Relaxed surfaces of Ac2Hf2O7 (Fd-3m)

Miller indices refer to the conventional cell with roughly a = 11.0 Å. A slab's termination, or an adsorbate's site, needn't be the most stable one. Unless it was free, the lattice is the bulk crystal's, which may come from another functional.

A (331) slab (20 Ac, 20 Hf and 70 O atoms), relaxed in r2SCAN with the first 43 atoms held:
110
Lattice="7.7547 0 0 3.8773 16.9009 0 0 0 28.8763" pbc="T T F"
Hf 3.877 5.337 12.113
Hf 7.755 5.337 12.113
Hf 5.816 13.788 12.113
Ac 9.693 13.788 12.113
O 1.939 4.53 12.303
O 4.26 12.541 12.799
O 7.372 12.541 12.799
O 5.816 1.861 12.932
O 1.939 1.334 13.056
O 3.495 7.028 13.313
O 8.137 7.028 13.313
Ac 0 0 13.371
Ac 3.877 0 13.371
Hf 1.939 8.45 13.371
Ac 5.816 8.45 13.371
O 3.495 9.873 13.428
O 8.137 9.873 13.428
O 9.693 15.567 13.685
O 5.816 15.04 13.809
O 4.26 4.36 13.942
O 7.372 4.36 13.942
O 9.693 12.371 14.438
Ac 1.939 3.113 14.628
Hf 5.816 3.113 14.628
Hf 3.877 11.564 14.628
Hf 7.755 11.564 14.628
O 5.816 10.756 14.819
O 4.26 1.867 15.315
O 7.372 1.867 15.315
O 1.939 8.088 15.448
O 5.816 7.561 15.572
O 4.26 13.255 15.829
O 7.372 13.255 15.829
Ac 3.877 6.227 15.886
Ac 7.755 6.227 15.886
Hf 5.816 14.677 15.886
Ac 9.693 14.677 15.886
O 4.26 16.099 15.944
O 7.372 16.099 15.944
O 1.939 4.892 16.201
O 5.816 4.366 16.325
O 3.495 10.586 16.458
O 8.137 10.586 16.458
O 5.816 5.874 7.935
O 1.939 6.221 8.045
Ac 3.838 4.664 8.401
Ac 7.794 4.664 8.401
O 1.939 3.174 8.618
O 5.816 2.837 8.819
O 3.598 8.828 9.15
O 8.034 8.828 9.15
O 5.816 16.278 9.187
O 9.693 15.607 9.387
Ac 5.816 7.642 9.516
Hf 1.939 7.673 9.516
Hf 3.882 16.088 9.789
Hf 7.75 16.088 9.789
O 3.499 6.263 10.327
O 8.133 6.263 10.327
O 9.693 12.126 10.532
O 5.816 12.584 10.529
O 4.173 0.831 10.711
O 7.459 0.831 10.711
Hf 5.816 2.396 10.704
Ac 1.939 2.417 10.778
Ac 3.836 10.696 10.789
Ac 7.797 10.696 10.789
O 4.229 3.622 10.956
O 7.403 3.622 10.956
O 5.816 9.393 11.221
O 9.693 8.815 11.367
O 4.167 15.098 11.425
O 7.465 15.098 11.425
O 5.816 6.1 11.971
O 1.939 1.787 16.962
Hf 9.693 9.431 17.003
Ac 5.816 9.533 17.049
Hf 3.851 0.901 17.164
Hf 7.781 0.901 17.164
O 5.816 0.123 17.4
O 3.522 8.113 17.765
O 8.11 8.113 17.765
O 5.816 14.208 17.98
Hf 5.816 3.948 18.206
O 4.26 2.654 18.282
O 7.372 2.654 18.282
O 9.693 13.963 18.27
Ac 1.939 3.849 18.508
O 4.322 5.359 18.607
O 7.31 5.359 18.607
O 9.693 10.539 18.815
Ac 3.869 12.544 18.844
Ac 7.763 12.544 18.844
O 4.35 16.862 18.893
O 7.282 16.862 18.893
O 5.816 10.977 18.985
Hf 3.783 7.169 19.451
Hf 7.849 7.169 19.451
Hf 5.816 15.477 19.474
O 1.939 6.241 19.624
O 5.816 7.755 19.615
Ac 9.693 15.877 19.634
O 4.155 14.54 20.217
O 7.477 14.54 20.217
Hf 9.693 10.081 20.723
O 3.429 8.527 20.866
O 8.204 8.527 20.866
O 3.587 11.219 20.973
O 8.045 11.219 20.973
Ac 5.816 9.857 21.05

A (411) slab (32 Ac, 32 Hf and 112 O atoms), relaxed in r2SCAN with the first 70 atoms held:
176
Lattice="7.7547 0 0 0 32.9002 0 0 0 26.1395" pbc="T T F"
Hf 1.939 13.708 11.131
Ac 5.816 13.708 11.131
Ac 1.939 30.159 11.131
Hf 5.816 30.159 11.131
O 4.26 1.732 11.259
O 7.372 1.732 11.259
O 1.939 3.379 11.267
O 0.383 9.957 11.259
O 3.495 9.957 11.259
O 5.816 28.054 11.267
Ac 0 7.311 11.777
Ac 3.877 7.311 11.777
O 5.816 19.649 11.777
Hf 0 23.761 11.777
Hf 3.877 23.761 11.777
O 1.939 27.874 11.777
O 4.26 4.666 12.296
O 7.372 4.666 12.296
O 5.816 11.243 12.288
O 0.383 12.891 12.296
O 3.495 12.891 12.296
O 1.939 19.468 12.288
Ac 1.939 0.914 12.424
Hf 5.816 0.914 12.424
Hf 1.939 17.364 12.424
Ac 5.816 17.364 12.424
O 1.939 15.26 12.56
O 0.383 21.837 12.551
O 3.495 21.837 12.551
O 5.816 23.485 12.56
O 4.26 30.062 12.551
O 7.372 30.062 12.551
O 1.939 6.854 13.07
Hf 0 10.967 13.07
Hf 3.877 10.967 13.07
O 5.816 15.079 13.07
Ac 0 27.417 13.07
Ac 3.877 27.417 13.07
O 4.26 0.096 13.588
O 7.372 0.096 13.588
O 5.816 6.674 13.58
O 0.383 24.771 13.588
O 3.495 24.771 13.588
O 1.939 31.349 13.58
Ac 1.939 4.569 13.716
Hf 5.816 4.569 13.716
Hf 1.939 21.02 13.716
Ac 5.816 21.02 13.716
O 4.26 9.043 13.844
O 7.372 9.043 13.844
O 0.383 17.268 13.844
O 3.495 17.268 13.844
O 5.816 2.465 13.852
O 1.939 10.69 13.852
O 1.939 2.285 14.362
Ac 0 14.622 14.362
Ac 3.877 14.622 14.362
O 5.816 26.96 14.362
Hf 0 31.072 14.362
Hf 3.877 31.072 14.362
O 4.26 11.977 14.881
O 7.372 11.977 14.881
O 5.816 18.554 14.872
O 0.383 20.202 14.881
O 3.495 20.202 14.881
O 1.939 26.78 14.872
Ac 1.939 8.225 15.008
Hf 5.816 8.225 15.008
Hf 1.939 24.675 15.008
Ac 5.816 24.675 15.008
O 7.736 31.277 7.37
O 4.824 21.827 7.735
O 4.284 17.626 8.093
Ac 0.394 12.701 8.178
Hf 0.028 29.483 8.239
O 2.883 8.868 8.323
Ac 5.859 5.888 8.44
O 6.254 24.934 8.35
O 0.419 6.27 8.465
O 6.697 27.871 8.532
O 0.298 10.295 8.562
O 1.62 16.352 8.583
Ac 2.523 22.718 8.648
O 3.96 26.54 8.628
Hf 2.186 7.038 8.677
Hf 5.992 23.088 8.715
O 0.206 2.529 8.761
O 3.811 2.499 8.778
O 7.043 18.566 8.922
O 1.703 28.852 8.943
Ac 7.691 0.106 9.018
O 6.108 12.312 9.076
Ac 4.651 19.569 9.235
O 2.414 20.62 9.215
Ac 4.08 0.059 9.297
O 3.511 5.745 9.337
Hf 3.497 16.336 9.294
Hf 7.567 16.736 9.361
Hf 5.645 26.505 9.628
O 7.573 22.455 9.736
Ac 1.987 26.51 9.732
Hf 1.871 10.011 9.843
O 1.991 12.011 9.805
Ac 5.91 10.138 9.887
O 0.334 14.319 9.911
O 7.452 30.458 9.893
O 4.24 30.625 9.896
O 5.889 4.243 9.96
O 3.464 14.428 10.004
O 4.508 23.112 9.965
O 5.846 7.613 10.126
O 5.773 16.04 10.062
O 1.954 32.63 10.192
Hf 3.877 3.517 10.407
O 1.852 7.811 10.409
Hf 0.015 3.413 10.464
Ac 0.428 20.087 10.563
O 1.972 23.873 10.845
O 3.391 17.475 10.887
O 7.328 25.526 10.872
O 5.898 32.417 10.906
O 0.354 17.392 11.104
O 4.195 25.747 11.131
O 4.231 4.542 15.036
O 0.317 29.087 15.009
O 2.021 22.417 15.234
O 7.269 4.459 15.252
O 3.45 29.307 15.268
O 5.85 30.96 15.295
Ac 4.305 1.846 15.577
O 5.73 14.122 15.73
Hf 0 18.417 15.732
Hf 3.892 18.52 15.675
O 5.832 22.204 15.947
O 1.969 14.321 16.014
O 1.896 5.893 16.078
O 7.341 7.505 16.136
O 4.211 7.615 16.228
O 2.012 17.69 16.18
O 0.363 24.209 16.244
O 3.575 24.375 16.246
O 0.631 31.722 16.174
O 5.868 9.923 16.335
Ac 2.033 11.795 16.252
Hf 5.748 11.922 16.297
Ac 5.864 28.324 16.408
O 3.695 32.379 16.404
Hf 1.767 28.329 16.511
Hf 3.69 5.198 16.779
Hf 7.374 5.597 16.846
O 7.389 16.189 16.802
Ac 0.202 21.875 16.842
O 6.291 1.313 16.925
Ac 0.774 2.365 16.905
O 2.23 9.622 17.064
Ac 3.813 21.828 17.121
O 3.166 3.368 17.218
O 5.58 25.981 17.197
O 4.084 19.404 17.379
O 7.688 19.434 17.361
Hf 2.115 31.745 17.424
Hf 6.063 14.896 17.463
O 0.082 28.293 17.511
Ac 6.4 32.116 17.491
O 5.497 5.581 17.557
O 4.176 11.638 17.577
O 2.82 26.963 17.607
O 4.296 15.664 17.674
Ac 1.982 16.046 17.699
O 6.76 13.066 17.817
O 2.376 29.9 17.789
Hf 3.905 25.351 17.9
O 0.407 4.307 18.047
Ac 4.272 9.232 17.961
O 0.947 0.106 18.405
O 3.859 23.557 18.77

A (331) slab (20 Ac, 20 Hf and 70 O atoms), relaxed in r2SCAN with the first 44 atoms held:
110
Lattice="7.7547 0 0 3.8773 16.9009 0 0 0 28.2556" pbc="T T F"
O 1.939 1.697 11.798
Hf 3.877 0.89 11.988
Hf 7.755 0.89 11.988
Ac 5.816 9.34 11.988
Hf 9.693 9.34 11.988
O 5.816 0.082 12.179
O 3.495 8.093 12.675
O 8.137 8.093 12.675
O 5.816 14.314 12.808
O 9.693 13.788 12.932
O 4.26 2.581 13.188
O 7.372 2.581 13.188
Ac 1.939 4.003 13.246
Hf 5.816 4.003 13.246
Ac 3.877 12.453 13.246
Ac 7.755 12.453 13.246
O 4.26 5.425 13.304
O 7.372 5.425 13.304
O 5.816 11.119 13.561
O 9.693 10.592 13.685
O 4.26 16.813 13.817
O 7.372 16.813 13.817
O 5.816 7.924 14.314
Hf 3.877 7.116 14.504
Hf 7.755 7.116 14.504
Hf 5.816 15.567 14.504
Ac 9.693 15.567 14.504
O 1.939 6.309 14.695
O 4.26 14.32 15.191
O 7.372 14.32 15.191
O 5.816 3.64 15.324
O 1.939 3.113 15.448
O 3.495 8.807 15.704
O 8.137 8.807 15.704
Ac 3.877 1.779 15.762
Ac 7.755 1.779 15.762
Ac 5.816 10.229 15.762
Hf 9.693 10.229 15.762
O 3.495 11.652 15.82
O 8.137 11.652 15.82
O 5.816 0.445 16.077
O 5.816 16.819 16.201
O 4.26 6.139 16.333
O 7.372 6.139 16.333
O 1.939 1.274 7.797
Ac 5.816 8.759 8.04
O 3.592 7.435 8.18
O 8.04 7.435 8.18
O 3.441 10.121 8.214
O 8.191 10.121 8.214
Hf 9.693 8.557 8.359
O 9.693 15.644 8.41
Ac 4.001 16.776 8.427
Ac 7.631 16.776 8.427
O 5.816 15.214 8.713
O 4.202 4.234 8.976
O 7.429 4.234 8.976
Ac 1.939 3.103 9.349
O 5.816 10.896 9.519
O 9.693 12.338 9.458
Hf 3.791 11.499 9.608
Hf 7.841 11.499 9.608
Hf 5.816 3.288 9.672
O 4.344 1.712 10.062
O 7.288 1.712 10.062
O 5.816 7.79 10.157
O 1.939 8.174 10.288
Ac 3.888 6.255 10.487
Ac 7.744 6.255 10.487
O 4.271 13.257 10.606
O 7.361 13.257 10.606
Ac 9.693 14.639 10.622
Hf 5.816 14.659 10.733
O 4.253 16.064 10.816
O 7.379 16.064 10.816
O 1.939 4.946 10.949
O 5.816 4.489 11.189
O 3.529 10.565 11.31
O 8.103 10.565 11.31
O 9.693 14.231 16.846
Hf 5.816 5.025 17.091
Hf 3.876 13.348 17.086
Hf 7.756 13.348 17.086
Ac 1.939 4.952 17.184
O 5.816 12.554 17.275
O 4.218 3.591 17.786
O 7.414 3.591 17.786
O 9.693 9.792 17.78
O 5.816 9.564 18.045
O 3.809 0.859 18.053
O 7.823 0.859 18.053
O 4.322 15.092 18.182
O 7.31 15.092 18.182
Hf 5.816 16.466 18.211
Ac 9.693 16.221 18.311
Ac 3.894 8.033 18.387
Ac 7.738 8.033 18.387
O 5.816 6.348 18.606
O 1.939 6.775 18.639
O 3.395 12.37 18.769
O 8.237 12.37 18.768
Hf 3.742 2.362 19.279
Hf 7.89 2.362 19.279
O 1.939 3.433 19.315
Hf 9.693 10.939 19.355
Ac 5.816 11.343 19.526
O 1.939 0.946 19.781
O 5.816 2.068 19.829
O 3.617 9.98 20.019
O 8.015 9.98 20.019

A (110) slab (12 Ac, 12 Hf and 42 O atoms), relaxed in r2SCAN with the first 22 atoms held:
66
Lattice="7.7547 0 0 0 10.9667 0 0 0 25.876" pbc="T T F"
Ac 0 0 11.777
Ac 3.877 0 11.777
O 1.939 1.371 11.777
O 5.816 1.912 11.777
O 1.939 4.654 11.777
Hf 0 5.483 11.777
Hf 3.877 5.483 11.777
O 5.816 6.313 11.777
O 1.939 9.055 11.777
O 5.816 9.596 11.777
O 4.26 4.113 13.333
O 7.372 4.113 13.333
O 0.383 6.854 13.333
O 3.495 6.854 13.333
Ac 1.939 2.742 13.716
Hf 5.816 2.742 13.716
Hf 1.939 8.225 13.716
Ac 5.816 8.225 13.716
O 4.26 1.371 14.099
O 7.372 1.371 14.099
O 0.383 9.596 14.099
O 3.495 9.596 14.099
O 1.939 0.305 7.515
O 5.816 10.662 7.515
O 1.939 4.099 7.848
O 5.816 6.868 7.848
Ac 0 5.483 7.943
Ac 3.877 5.483 7.943
O 5.816 3.754 7.98
O 1.939 7.212 7.98
Hf 0 0 8.088
Hf 3.877 0 8.088
O 4.168 1.407 9.365
O 7.464 1.407 9.365
O 0.29 9.56 9.365
O 3.587 9.56 9.365
Hf 5.816 2.885 9.793
Hf 1.939 8.082 9.793
Ac 1.939 2.898 9.874
Ac 5.816 8.068 9.874
O 4.232 4.119 10.177
O 7.4 4.119 10.177
O 0.355 6.848 10.177
O 3.522 6.848 10.177
O 5.816 3.644 15.607
O 1.939 7.323 15.607
Hf 0 0 15.727
Hf 3.877 0 15.727
O 1.939 0.899 15.658
O 5.816 10.068 15.658
O 1.939 3.958 15.815
O 5.816 7.009 15.815
Ac 0 5.483 16.051
Ac 3.877 5.483 16.051
O 4.366 1.319 17.144
O 7.266 1.319 17.144
O 0.489 9.648 17.144
O 3.388 9.648 17.144
Hf 5.816 2.798 17.389
Hf 1.939 8.169 17.389
Ac 1.939 2.457 17.638
Ac 5.816 8.509 17.638
O 4.146 3.86 17.87
O 7.486 3.86 17.87
O 0.269 7.107 17.87
O 3.609 7.107 17.87

A (111) slab (8 Ac, 8 Hf and 28 O atoms), relaxed in r2SCAN with the first 18 atoms held:
44
Lattice="7.7547 0 0 -3.8773 6.7157 0 0 0 26.8804" pbc="T T F"
Ac 0 0 11.545
Ac 3.877 0 11.545
Ac -1.939 3.358 11.545
Hf 1.939 3.358 11.545
O -1.939 5.596 12.336
O 0.383 2.459 12.649
O 3.495 2.459 12.649
O 1.939 5.155 12.649
O 4.26 0.221 14.232
O 7.372 0.221 14.232
O 5.816 2.916 14.232
Hf 0 2.239 14.711
Hf 3.877 2.239 14.711
Ac -1.939 5.596 14.711
Hf 1.939 5.596 14.711
O 1.939 1.561 15.19
O 0.383 4.256 15.19
O 3.495 4.256 15.19
O 0.414 2.478 7.882
O 3.463 2.478 7.882
O 1.939 5.119 7.882
Ac 5.816 1.119 8.03
Hf 1.939 1.199 8.442
Hf 0.069 4.437 8.442
Hf 3.808 4.437 8.442
O -1.939 3.861 8.49
O -3.442 6.464 8.49
O -0.436 6.464 8.49
O 5.816 1.119 10.354
O 1.939 1.523 10.369
O 0.35 4.275 10.369
O 3.528 4.275 10.369
O -0.417 1.998 16.62
O 4.294 1.998 16.62
O 1.939 6.078 16.62
O -1.939 5.596 16.979
Ac 1.939 1.13 17.944
Hf 5.816 1.119 17.942
Ac 0.01 4.472 17.944
Ac 3.868 4.472 17.944
O 4.159 0.162 18.715
O 7.473 0.162 18.715
O 5.816 3.033 18.715
O 1.939 3.358 18.667
